Relaxed structures from a DFT study of the reaction Si (adatom) + Sb (top layer) → Si (top layer) + Sb (adatom) (incorporation of an adatom) on clean Si(001)-2×1, with its top layer of Sb

They can include metastable forms and reference structures, such as a clean host or a free molecule. Learned potentials proposed many of the starting structures, and made any amorphous part.

A slab (H32Sb16Si97), relaxed in r2SCAN+rVV10 with the first 64 atoms held:
145
Lattice="15.3748 0 0 0 15.3748 0 0 0 25" pbc="T T F"
H 1.922 0.789 6
H 5.766 0.789 6
H 9.609 0.789 6
H 13.453 0.789 6
H 1.922 3.055 6
H 5.766 3.055 6
H 9.609 3.055 6
H 13.453 3.055 6
H 1.922 4.633 6
H 5.766 4.633 6
H 9.609 4.633 6
H 13.453 4.633 6
H 1.922 6.899 6
H 5.766 6.899 6
H 9.609 6.899 6
H 13.453 6.899 6
H 1.922 8.476 6
H 5.766 8.476 6
H 9.609 8.476 6
H 13.453 8.476 6
H 1.922 10.742 6
H 5.766 10.742 6
H 9.609 10.742 6
H 13.453 10.742 6
H 1.922 12.32 6
H 5.766 12.32 6
H 9.609 12.32 6
H 13.453 12.32 6
H 1.922 14.586 6
H 5.766 14.586 6
H 9.609 14.586 6
H 13.453 14.586 6
Si 1.922 1.922 6.968
Si 5.766 1.922 6.968
Si 9.609 1.922 6.968
Si 13.453 1.922 6.968
Si 1.922 5.766 6.968
Si 5.766 5.766 6.968
Si 9.609 5.766 6.968
Si 13.453 5.766 6.968
Si 1.922 9.609 6.968
Si 5.766 9.609 6.968
Si 9.609 9.609 6.968
Si 13.453 9.609 6.968
Si 1.922 13.453 6.968
Si 5.766 13.453 6.968
Si 9.609 13.453 6.968
Si 13.453 13.453 6.968
Si 0 1.922 8.327
Si 3.844 1.922 8.327
Si 7.687 1.922 8.327
Si 11.531 1.922 8.327
Si 0 5.766 8.327
Si 3.844 5.766 8.327
Si 7.687 5.766 8.327
Si 11.531 5.766 8.327
Si 0 9.609 8.327
Si 3.844 9.609 8.327
Si 7.687 9.609 8.327
Si 11.531 9.609 8.327
Si 0 13.453 8.327
Si 3.844 13.453 8.327
Si 7.687 13.453 8.327
Si 11.531 13.453 8.327
Si 3.855 0.003 9.692
Si 7.676 0.003 9.692
Si 3.871 3.845 9.688
Si 7.661 3.845 9.688
Si 11.558 3.842 9.681
Si 15.347 3.842 9.68
Si 3.856 7.684 9.693
Si 7.675 7.684 9.693
Si 11.543 7.693 9.671
Si 15.363 7.693 9.671
Si 3.874 11.53 9.687
Si 7.658 11.53 9.687
Si 11.559 11.532 9.684
Si 15.348 11.532 9.684
Si 11.539 15.371 9.674
Si 15.366 15.371 9.675
Si 1.913 0.032 11.014
Si 9.618 0.032 11.015
Si 1.919 3.837 10.976
Si 9.611 3.837 10.976
Si 1.909 7.662 11.007
Si 9.622 7.662 11.007
Si 13.453 7.735 11.045
Si 1.923 11.529 10.974
Si 9.609 11.529 10.973
Si 13.452 15.329 11.045
Si 5.766 3.845 11.117
Si 13.453 3.84 11.099
Si 5.766 7.709 11.097
Si 5.766 11.526 11.125
Si 13.454 11.536 11.11
Si 5.765 15.356 11.091
Si 1.877 5.721 12.34
Si 9.654 5.721 12.339
Si 1.92 9.604 12.301
Si 9.613 9.604 12.3
Si 1.92 13.456 12.296
Si 9.612 13.455 12.296
Si 13.453 1.847 12.408
Si 1.906 1.968 12.366
Si 9.625 1.968 12.367
Si 13.454 5.835 12.401
Si 5.766 1.89 12.474
Si 5.766 5.798 12.486
Si 5.766 9.606 12.531
Si 13.453 9.617 12.494
Si 5.765 13.452 12.518
Si 13.453 13.455 12.504
Si 0.005 1.928 13.742
Si 11.526 1.928 13.742
Si 11.535 5.759 13.739
Si 15.371 5.759 13.74
Si 0.096 9.605 13.74
Si 11.436 9.605 13.739
Si 0.105 13.461 13.745
Si 3.732 13.451 13.75
Si 7.799 13.451 13.749
Si 11.427 13.46 13.746
Si 3.786 1.901 13.753
Si 7.746 1.901 13.754
Si 3.744 5.797 13.752
Si 7.788 5.796 13.752
Si 3.73 9.599 13.763
Si 7.803 9.599 13.761
Sb 0.438 0.016 15.426
Sb 11.095 0.015 15.426
Sb 3.52 3.832 15.42
Sb 8.005 3.831 15.422
Sb 11.965 3.843 15.419
Sb 14.939 3.844 15.419
Sb 0.392 7.678 15.42
Sb 11.142 7.678 15.419
Sb 0.432 11.531 15.425
Sb 3.383 11.53 15.435
Sb 8.145 11.53 15.434
Sb 11.097 11.53 15.425
Sb 3.388 15.368 15.44
Sb 8.146 15.368 15.44
Sb 3.346 7.679 15.459
Sb 8.188 7.679 15.457
Si 5.763 5.118 15.671

A slab (H32Sb16Si97), relaxed in r2SCAN+rVV10 with the first 64 atoms held:
145
Lattice="15.3748 0 0 0 15.3748 0 0 0 25" pbc="T T F"
H 1.922 0.789 6
H 5.766 0.789 6
H 9.609 0.789 6
H 13.453 0.789 6
H 1.922 3.055 6
H 5.766 3.055 6
H 9.609 3.055 6
H 13.453 3.055 6
H 1.922 4.633 6
H 5.766 4.633 6
H 9.609 4.633 6
H 13.453 4.633 6
H 1.922 6.899 6
H 5.766 6.899 6
H 9.609 6.899 6
H 13.453 6.899 6
H 1.922 8.476 6
H 5.766 8.476 6
H 9.609 8.476 6
H 13.453 8.476 6
H 1.922 10.742 6
H 5.766 10.742 6
H 9.609 10.742 6
H 13.453 10.742 6
H 1.922 12.32 6
H 5.766 12.32 6
H 9.609 12.32 6
H 13.453 12.32 6
H 1.922 14.586 6
H 5.766 14.586 6
H 9.609 14.586 6
H 13.453 14.586 6
Si 1.922 1.922 6.968
Si 5.766 1.922 6.968
Si 9.609 1.922 6.968
Si 13.453 1.922 6.968
Si 1.922 5.766 6.968
Si 5.766 5.766 6.968
Si 9.609 5.766 6.968
Si 13.453 5.766 6.968
Si 1.922 9.609 6.968
Si 5.766 9.609 6.968
Si 9.609 9.609 6.968
Si 13.453 9.609 6.968
Si 1.922 13.453 6.968
Si 5.766 13.453 6.968
Si 9.609 13.453 6.968
Si 13.453 13.453 6.968
Si 0 1.922 8.327
Si 3.844 1.922 8.327
Si 7.687 1.922 8.327
Si 11.531 1.922 8.327
Si 0 5.766 8.327
Si 3.844 5.766 8.327
Si 7.687 5.766 8.327
Si 11.531 5.766 8.327
Si 0 9.609 8.327
Si 3.844 9.609 8.327
Si 7.687 9.609 8.327
Si 11.531 9.609 8.327
Si 0 13.453 8.327
Si 3.844 13.453 8.327
Si 7.687 13.453 8.327
Si 11.531 13.453 8.327
Si 7.672 0.005 9.693
Si 11.547 0.005 9.693
Si 3.871 3.843 9.684
Si 7.659 3.842 9.687
Si 11.56 3.842 9.687
Si 15.348 3.843 9.684
Si 3.865 7.692 9.674
Si 7.669 7.685 9.69
Si 11.55 7.685 9.69
Si 15.355 7.692 9.675
Si 3.872 11.53 9.683
Si 7.658 11.531 9.683
Si 11.56 11.531 9.684
Si 15.347 11.53 9.683
Si 3.864 15.371 9.675
Si 15.354 15.371 9.675
Si 1.922 0.001 10.971
Si 9.609 0.035 11.019
Si 1.922 3.844 10.972
Si 9.609 3.835 10.978
Si 1.923 7.686 10.969
Si 9.61 7.662 11.008
Si 1.922 11.53 10.969
Si 9.609 11.534 10.968
Si 5.763 3.845 11.115
Si 13.455 3.844 11.116
Si 5.756 7.702 11.09
Si 13.463 7.702 11.089
Si 5.764 11.529 11.114
Si 13.455 11.529 11.114
Si 5.757 15.36 11.091
Si 13.461 15.359 11.091
Si 1.921 1.922 12.294
Si 9.609 5.721 12.34
Si 1.922 5.765 12.294
Si 1.922 9.608 12.289
Si 9.61 9.609 12.296
Si 1.921 13.452 12.289
Si 9.609 13.456 12.296
Si 9.609 1.968 12.379
Si 5.736 1.893 12.482
Si 13.482 1.893 12.482
Si 5.751 5.795 12.48
Si 13.468 5.796 12.479
Si 5.763 9.608 12.51
Si 13.456 9.608 12.511
Si 5.762 13.451 12.507
Si 13.456 13.451 12.508
Si 0.11 1.923 13.747
Si 3.733 1.923 13.747
Si 0.104 5.767 13.739
Si 3.74 5.765 13.74
Si 7.747 5.783 13.739
Si 11.473 5.783 13.738
Si 0.11 9.607 13.743
Si 3.734 9.607 13.743
Si 7.794 9.609 13.745
Si 11.425 9.61 13.746
Si 0.109 13.454 13.742
Si 3.734 13.453 13.742
Si 7.789 13.458 13.742
Si 11.428 13.458 13.742
Si 7.721 1.907 13.773
Si 11.496 1.908 13.774
Sb 0.447 0 15.428
Sb 3.398 0 15.427
Sb 0.43 3.848 15.426
Sb 3.411 3.847 15.427
Sb 7.398 3.88 15.423
Sb 11.832 3.881 15.421
Sb 0.447 7.685 15.426
Sb 3.399 7.685 15.425
Sb 8.137 7.686 15.432
Sb 11.082 7.686 15.431
Sb 0.445 11.531 15.425
Sb 3.397 11.531 15.425
Sb 8.133 11.535 15.427
Sb 11.083 11.536 15.428
Sb 8.145 15.362 15.471
Sb 11.072 15.363 15.471
Si 9.616 2.823 16.251

A slab (H32Sb16Si97), relaxed in r2SCAN+rVV10 with the first 64 atoms held:
145
Lattice="15.3748 0 0 0 15.3748 0 0 0 25" pbc="T T F"
H 1.922 0.789 6
H 5.766 0.789 6
H 9.609 0.789 6
H 13.453 0.789 6
H 1.922 3.055 6
H 5.766 3.055 6
H 9.609 3.055 6
H 13.453 3.055 6
H 1.922 4.633 6
H 5.766 4.633 6
H 9.609 4.633 6
H 13.453 4.633 6
H 1.922 6.899 6
H 5.766 6.899 6
H 9.609 6.899 6
H 13.453 6.899 6
H 1.922 8.476 6
H 5.766 8.476 6
H 9.609 8.476 6
H 13.453 8.476 6
H 1.922 10.742 6
H 5.766 10.742 6
H 9.609 10.742 6
H 13.453 10.742 6
H 1.922 12.32 6
H 5.766 12.32 6
H 9.609 12.32 6
H 13.453 12.32 6
H 1.922 14.586 6
H 5.766 14.586 6
H 9.609 14.586 6
H 13.453 14.586 6
Si 1.922 1.922 6.968
Si 5.766 1.922 6.968
Si 9.609 1.922 6.968
Si 13.453 1.922 6.968
Si 1.922 5.766 6.968
Si 5.766 5.766 6.968
Si 9.609 5.766 6.968
Si 13.453 5.766 6.968
Si 1.922 9.609 6.968
Si 5.766 9.609 6.968
Si 9.609 9.609 6.968
Si 13.453 9.609 6.968
Si 1.922 13.453 6.968
Si 5.766 13.453 6.968
Si 9.609 13.453 6.968
Si 13.453 13.453 6.968
Si 0 1.922 8.327
Si 3.844 1.922 8.327
Si 7.687 1.922 8.327
Si 11.531 1.922 8.327
Si 0 5.766 8.327
Si 3.844 5.766 8.327
Si 7.687 5.766 8.327
Si 11.531 5.766 8.327
Si 0 9.609 8.327
Si 3.844 9.609 8.327
Si 7.687 9.609 8.327
Si 11.531 9.609 8.327
Si 0 13.453 8.327
Si 3.844 13.453 8.327
Si 7.687 13.453 8.327
Si 11.531 13.453 8.327
Si 11.539 0.004 9.675
Si 15.367 0.004 9.674
Si 3.873 3.844 9.687
Si 7.658 3.844 9.687
Si 11.558 3.843 9.684
Si 15.347 3.843 9.684
Si 3.856 7.691 9.693
Si 7.674 7.691 9.693
Si 11.543 7.682 9.671
Si 15.363 7.682 9.671
Si 3.871 11.53 9.687
Si 7.66 11.53 9.687
Si 11.559 11.533 9.68
Si 15.347 11.533 9.681
Si 3.855 15.372 9.692
Si 7.676 15.372 9.692
Si 13.454 0.046 11.045
Si 1.922 3.846 10.973
Si 9.608 3.845 10.974
Si 13.453 7.64 11.045
Si 1.909 7.712 11.006
Si 9.622 7.711 11.006
Si 1.92 11.539 10.976
Si 9.612 11.538 10.975
Si 1.913 15.343 11.015
Si 9.618 15.342 11.015
Si 5.766 0.019 11.091
Si 5.765 3.848 11.124
Si 13.452 3.839 11.111
Si 5.765 7.665 11.099
Si 5.765 11.53 11.116
Si 13.453 11.534 11.099
Si 1.919 1.919 12.296
Si 9.611 1.919 12.296
Si 1.918 5.771 12.301
Si 9.611 5.771 12.301
Si 1.877 9.654 12.338
Si 9.656 9.654 12.336
Si 13.453 9.54 12.402
Si 1.907 13.407 12.367
Si 9.624 13.406 12.367
Si 13.453 13.528 12.408
Si 5.766 1.922 12.517
Si 13.453 1.919 12.504
Si 5.765 5.767 12.53
Si 13.452 5.759 12.495
Si 5.766 9.578 12.486
Si 5.765 13.485 12.474
Si 0.104 1.914 13.746
Si 3.732 1.923 13.749
Si 7.798 1.923 13.749
Si 11.426 1.913 13.745
Si 0.096 5.771 13.74
Si 11.434 5.771 13.74
Si 7.791 9.581 13.75
Si 11.534 9.615 13.739
Si 15.372 9.616 13.739
Si 0.005 13.447 13.742
Si 11.526 13.447 13.742
Si 3.729 5.775 13.762
Si 7.8 5.776 13.763
Si 3.743 9.58 13.751
Si 3.787 13.471 13.756
Si 7.744 13.47 13.755
Sb 3.387 0.006 15.44
Sb 8.142 0.006 15.439
Sb 0.433 3.845 15.425
Sb 3.385 3.844 15.434
Sb 8.148 3.844 15.435
Sb 11.099 3.844 15.424
Sb 0.393 7.698 15.419
Sb 11.134 7.698 15.42
Sb 3.524 11.541 15.425
Sb 8.007 11.541 15.424
Sb 11.966 11.531 15.417
Sb 14.941 11.531 15.417
Sb 0.438 15.359 15.427
Sb 11.093 15.359 15.427
Sb 3.348 7.696 15.457
Sb 8.178 7.698 15.457
Si 5.765 10.238 15.64

A slab (H32Sb16Si97), relaxed in r2SCAN+rVV10 with the first 64 atoms held:
145
Lattice="15.3748 0 0 0 15.3748 0 0 0 25" pbc="T T F"
H 1.922 0.789 6
H 5.766 0.789 6
H 9.609 0.789 6
H 13.453 0.789 6
H 1.922 3.055 6
H 5.766 3.055 6
H 9.609 3.055 6
H 13.453 3.055 6
H 1.922 4.633 6
H 5.766 4.633 6
H 9.609 4.633 6
H 13.453 4.633 6
H 1.922 6.899 6
H 5.766 6.899 6
H 9.609 6.899 6
H 13.453 6.899 6
H 1.922 8.476 6
H 5.766 8.476 6
H 9.609 8.476 6
H 13.453 8.476 6
H 1.922 10.742 6
H 5.766 10.742 6
H 9.609 10.742 6
H 13.453 10.742 6
H 1.922 12.32 6
H 5.766 12.32 6
H 9.609 12.32 6
H 13.453 12.32 6
H 1.922 14.586 6
H 5.766 14.586 6
H 9.609 14.586 6
H 13.453 14.586 6
Si 1.922 1.922 6.968
Si 5.766 1.922 6.968
Si 9.609 1.922 6.968
Si 13.453 1.922 6.968
Si 1.922 5.766 6.968
Si 5.766 5.766 6.968
Si 9.609 5.766 6.968
Si 13.453 5.766 6.968
Si 1.922 9.609 6.968
Si 5.766 9.609 6.968
Si 9.609 9.609 6.968
Si 13.453 9.609 6.968
Si 1.922 13.453 6.968
Si 5.766 13.453 6.968
Si 9.609 13.453 6.968
Si 13.453 13.453 6.968
Si 0 1.922 8.327
Si 3.844 1.922 8.327
Si 7.687 1.922 8.327
Si 11.531 1.922 8.327
Si 0 5.766 8.327
Si 3.844 5.766 8.327
Si 7.687 5.766 8.327
Si 11.531 5.766 8.327
Si 0 9.609 8.327
Si 3.844 9.609 8.327
Si 7.687 9.609 8.327
Si 11.531 9.609 8.327
Si 0 13.453 8.327
Si 3.844 13.453 8.327
Si 7.687 13.453 8.327
Si 11.531 13.453 8.327
Si 3.857 0.003 9.68
Si 7.658 -0.001 9.69
Si 3.869 3.843 9.681
Si 7.662 3.85 9.687
Si 11.557 3.847 9.688
Si 15.345 3.846 9.684
Si 0.015 7.675 9.651
Si 3.881 7.685 9.677
Si 7.676 7.694 9.69
Si 11.559 7.688 9.678
Si 3.865 11.534 9.678
Si 7.665 11.531 9.692
Si 11.553 11.531 9.687
Si 15.345 11.534 9.684
Si 11.546 15.37 9.696
Si 15.324 15.368 9.695
Si 1.92 3.84 10.969
Si 9.61 3.875 10.983
Si 13.501 7.634 11.027
Si 1.939 7.683 10.968
Si 9.624 7.738 10.998
Si 1.919 11.529 10.97
Si 9.614 11.549 10.996
Si 1.907 15.369 10.97
Si 9.6 15.371 10.999
Si 5.75 0.018 11.102
Si 5.762 3.847 11.109
Si 13.451 3.835 11.117
Si 5.77 7.689 11.101
Si 5.757 11.548 11.101
Si 13.448 11.518 11.109
Si 13.425 15.335 11.146
Si 1.916 1.917 12.29
Si 9.605 1.944 12.29
Si 1.93 5.762 12.288
Si 9.615 5.816 12.309
Si 1.933 9.605 12.287
Si 1.893 13.448 12.294
Si 13.522 9.522 12.387
Si 9.638 9.654 12.366
Si 9.592 13.451 12.351
Si 5.761 1.933 12.514
Si 13.453 1.911 12.508
Si 5.762 5.767 12.502
Si 13.477 5.778 12.497
Si 5.754 9.618 12.476
Si 5.727 13.479 12.492
Si 13.394 13.401 12.574
Si 0.104 1.914 13.744
Si 3.729 1.92 13.744
Si 7.794 1.946 13.748
Si 11.426 1.968 13.726
Si 0.121 5.767 13.744
Si 3.74 5.764 13.743
Si 7.783 5.786 13.744
Si 11.45 5.861 13.745
Si 0.108 9.588 13.718
Si 3.746 9.611 13.737
Si 7.75 9.644 13.728
Si 11.581 9.563 13.684
Si 3.709 13.453 13.739
Si 7.726 13.485 13.749
Si 0.081 13.434 13.754
Si 11.359 13.406 13.875
Sb 8.12 0.03 15.438
Sb 11.068 0.074 15.438
Sb 0.442 3.84 15.424
Sb 3.394 3.842 15.426
Sb 8.162 3.874 15.43
Sb 11.116 3.908 15.405
Sb 0.452 7.692 15.425
Sb 3.411 7.69 15.421
Sb 7.945 7.73 15.429
Sb 0.42 11.498 15.42
Sb 3.39 11.528 15.421
Sb 7.753 11.552 15.443
Sb 0.434 15.365 15.428
Sb 3.385 15.371 15.427
Sb 10.854 7.652 15.611
Si 12.206 9.964 15.842
Sb 10.554 11.998 15.987

A slab (H32Sb16Si97), relaxed in r2SCAN+rVV10 with the first 64 atoms held:
145
Lattice="15.3748 0 0 0 15.3748 0 0 0 25" pbc="T T F"
H 1.922 0.789 6
H 5.766 0.789 6
H 9.609 0.789 6
H 13.453 0.789 6
H 1.922 3.055 6
H 5.766 3.055 6
H 9.609 3.055 6
H 13.453 3.055 6
H 1.922 4.633 6
H 5.766 4.633 6
H 9.609 4.633 6
H 13.453 4.633 6
H 1.922 6.899 6
H 5.766 6.899 6
H 9.609 6.899 6
H 13.453 6.899 6
H 1.922 8.476 6
H 5.766 8.476 6
H 9.609 8.476 6
H 13.453 8.476 6
H 1.922 10.742 6
H 5.766 10.742 6
H 9.609 10.742 6
H 13.453 10.742 6
H 1.922 12.32 6
H 5.766 12.32 6
H 9.609 12.32 6
H 13.453 12.32 6
H 1.922 14.586 6
H 5.766 14.586 6
H 9.609 14.586 6
H 13.453 14.586 6
Si 1.922 1.922 6.968
Si 5.766 1.922 6.968
Si 9.609 1.922 6.968
Si 13.453 1.922 6.968
Si 1.922 5.766 6.968
Si 5.766 5.766 6.968
Si 9.609 5.766 6.968
Si 13.453 5.766 6.968
Si 1.922 9.609 6.968
Si 5.766 9.609 6.968
Si 9.609 9.609 6.968
Si 13.453 9.609 6.968
Si 1.922 13.453 6.968
Si 5.766 13.453 6.968
Si 9.609 13.453 6.968
Si 13.453 13.453 6.968
Si 0 1.922 8.327
Si 3.844 1.922 8.327
Si 7.687 1.922 8.327
Si 11.531 1.922 8.327
Si 0 5.766 8.327
Si 3.844 5.766 8.327
Si 7.687 5.766 8.327
Si 11.531 5.766 8.327
Si 0 9.609 8.327
Si 3.844 9.609 8.327
Si 7.687 9.609 8.327
Si 11.531 9.609 8.327
Si 0 13.453 8.327
Si 3.844 13.453 8.327
Si 7.687 13.453 8.327
Si 11.531 13.453 8.327
Si 15.349 0 9.681
Si 7.672 3.848 9.696
Si 11.56 3.844 9.69
Si 15.361 3.841 9.68
Si 3.895 3.851 9.695
Si 3.874 7.684 9.684
Si 7.666 7.687 9.687
Si 11.553 7.687 9.692
Si 15.353 7.685 9.678
Si 3.829 11.544 9.651
Si 7.659 11.531 9.678
Si 11.542 11.524 9.69
Si 15.337 11.533 9.677
Si 3.873 15.372 9.684
Si 7.661 15.371 9.688
Si 11.557 15.368 9.687
Si 1.923 0.004 10.969
Si 1.937 3.849 10.97
Si 9.618 3.847 10.999
Si 1.925 7.689 10.97
Si 9.605 7.669 10.996
Si 1.904 11.535 10.968
Si 9.595 11.48 10.998
Si 5.718 11.584 11.026
Si 9.608 15.343 10.983
Si 5.768 0.009 11.117
Si 13.468 3.825 11.102
Si 5.793 3.883 11.146
Si 5.771 7.701 11.109
Si 13.462 7.671 11.101
Si 13.448 11.53 11.101
Si 13.456 15.371 11.109
Si 1.927 1.927 12.29
Si 9.614 1.899 12.29
Si 1.951 5.77 12.294
Si 1.911 9.614 12.288
Si 9.603 13.402 12.309
Si 1.914 13.456 12.288
Si 9.627 5.767 12.351
Si 9.582 9.564 12.366
Si 5.697 9.697 12.387
Si 5.766 1.933 12.508
Si 13.457 1.911 12.514
Si 13.491 5.74 12.492
Si 13.464 9.6 12.476
Si 5.741 13.44 12.497
Si 13.456 13.451 12.502
Si 5.824 5.817 12.574
Si 0.115 1.924 13.744
Si 3.74 1.93 13.744
Si 7.793 1.874 13.726
Si 11.424 1.897 13.748
Si 11.492 5.733 13.749
Si 0.134 5.766 13.739
Si 0.099 9.607 13.737
Si 3.736 9.63 13.718
Si 11.468 9.575 13.728
Si 7.639 9.656 13.683
Si 7.768 13.358 13.745
Si 11.435 13.432 13.745
Si 0.104 13.454 13.743
Si 3.723 13.451 13.744
Si 3.763 5.784 13.754
Si 7.86 5.813 13.876
Sb 0.45 0.001 15.426
Sb 3.401 0.004 15.424
Sb 0.459 3.847 15.427
Sb 8.151 3.768 15.438
Sb 11.099 3.814 15.438
Sb 3.41 3.853 15.429
Sb 0.455 7.691 15.421
Sb 3.425 7.721 15.42
Sb 11.466 7.666 15.444
Sb 0.433 11.528 15.421
Sb 3.392 11.527 15.426
Sb 11.271 11.488 15.43
Sb 8.102 15.31 15.405
Sb 11.056 15.345 15.43
Sb 8.361 11.564 15.609
Si 7.01 9.25 15.839
Sb 8.665 7.219 15.989

A slab (H32Sb16Si97), relaxed in r2SCAN+rVV10 with the first 64 atoms held:
145
Lattice="15.3748 0 0 0 15.3748 0 0 0 25" pbc="T T F"
H 1.922 0.789 6
H 5.766 0.789 6
H 9.609 0.789 6
H 13.453 0.789 6
H 1.922 3.055 6
H 5.766 3.055 6
H 9.609 3.055 6
H 13.453 3.055 6
H 1.922 4.633 6
H 5.766 4.633 6
H 9.609 4.633 6
H 13.453 4.633 6
H 1.922 6.899 6
H 5.766 6.899 6
H 9.609 6.899 6
H 13.453 6.899 6
H 1.922 8.476 6
H 5.766 8.476 6
H 9.609 8.476 6
H 13.453 8.476 6
H 1.922 10.742 6
H 5.766 10.742 6
H 9.609 10.742 6
H 13.453 10.742 6
H 1.922 12.32 6
H 5.766 12.32 6
H 9.609 12.32 6
H 13.453 12.32 6
H 1.922 14.586 6
H 5.766 14.586 6
H 9.609 14.586 6
H 13.453 14.586 6
Si 1.922 1.922 6.968
Si 5.766 1.922 6.968
Si 9.609 1.922 6.968
Si 13.453 1.922 6.968
Si 1.922 5.766 6.968
Si 5.766 5.766 6.968
Si 9.609 5.766 6.968
Si 13.453 5.766 6.968
Si 1.922 9.609 6.968
Si 5.766 9.609 6.968
Si 9.609 9.609 6.968
Si 13.453 9.609 6.968
Si 1.922 13.453 6.968
Si 5.766 13.453 6.968
Si 9.609 13.453 6.968
Si 13.453 13.453 6.968
Si 0 1.922 8.327
Si 3.844 1.922 8.327
Si 7.687 1.922 8.327
Si 11.531 1.922 8.327
Si 0 5.766 8.327
Si 3.844 5.766 8.327
Si 7.687 5.766 8.327
Si 11.531 5.766 8.327
Si 0 9.609 8.327
Si 3.844 9.609 8.327
Si 7.687 9.609 8.327
Si 11.531 9.609 8.327
Si 0 13.453 8.327
Si 3.844 13.453 8.327
Si 7.687 13.453 8.327
Si 11.531 13.453 8.327
Si 3.874 -0.001 9.687
Si 7.658 -0.001 9.687
Si 11.559 0 9.684
Si 15.348 0 9.684
Si 3.855 3.847 9.692
Si 7.676 3.847 9.692
Si 11.539 3.84 9.674
Si 15.366 3.84 9.675
Si 3.871 7.689 9.688
Si 7.66 7.688 9.688
Si 11.558 7.686 9.681
Si 15.347 7.685 9.68
Si 3.856 11.527 9.693
Si 7.675 11.527 9.693
Si 11.543 11.537 9.671
Si 15.363 11.537 9.671
Si 13.452 3.798 11.045
Si 1.913 3.876 11.014
Si 9.618 3.876 11.015
Si 1.92 7.681 10.976
Si 9.611 7.68 10.976
Si 1.909 11.506 11.006
Si 9.622 11.505 11.007
Si 13.453 11.579 11.045
Si 1.923 15.373 10.974
Si 9.609 15.372 10.973
Si 13.453 0.005 11.111
Si 5.765 3.825 11.092
Si 5.766 7.689 11.117
Si 13.453 7.684 11.099
Si 5.766 11.552 11.098
Si 5.766 15.37 11.125
Si 1.92 1.925 12.296
Si 9.612 1.924 12.296
Si 1.877 9.566 12.338
Si 9.653 9.564 12.339
Si 1.92 13.447 12.301
Si 9.613 13.447 12.301
Si 13.453 5.69 12.408
Si 1.907 5.812 12.366
Si 9.624 5.811 12.367
Si 13.453 9.679 12.4
Si 5.765 1.921 12.518
Si 13.453 1.924 12.504
Si 5.766 5.734 12.475
Si 5.765 9.641 12.487
Si 5.766 13.45 12.531
Si 13.453 13.46 12.495
Si 0.105 1.93 13.745
Si 3.732 1.92 13.749
Si 7.799 1.92 13.749
Si 11.427 1.929 13.745
Si 0.006 5.772 13.742
Si 11.526 5.772 13.743
Si 11.534 9.603 13.739
Si 15.371 9.604 13.739
Si 0.097 13.448 13.74
Si 11.435 13.448 13.739
Si 3.787 5.746 13.754
Si 7.746 5.745 13.755
Si 3.742 9.64 13.752
Si 7.787 9.64 13.753
Si 3.73 13.442 13.763
Si 7.802 13.442 13.762
Sb 0.433 -0.001 15.425
Sb 3.384 -0.001 15.434
Sb 8.146 -0.001 15.434
Sb 11.097 -0.001 15.425
Sb 3.388 3.837 15.44
Sb 8.144 3.837 15.44
Sb 0.438 3.859 15.427
Sb 11.094 3.859 15.427
Sb 3.526 7.678 15.422
Sb 8.008 7.677 15.424
Sb 11.966 7.687 15.418
Sb 14.941 7.688 15.418
Sb 0.393 11.521 15.42
Sb 11.141 11.521 15.419
Sb 3.348 11.522 15.46
Sb 8.186 11.522 15.459
Si 5.768 8.969 15.66
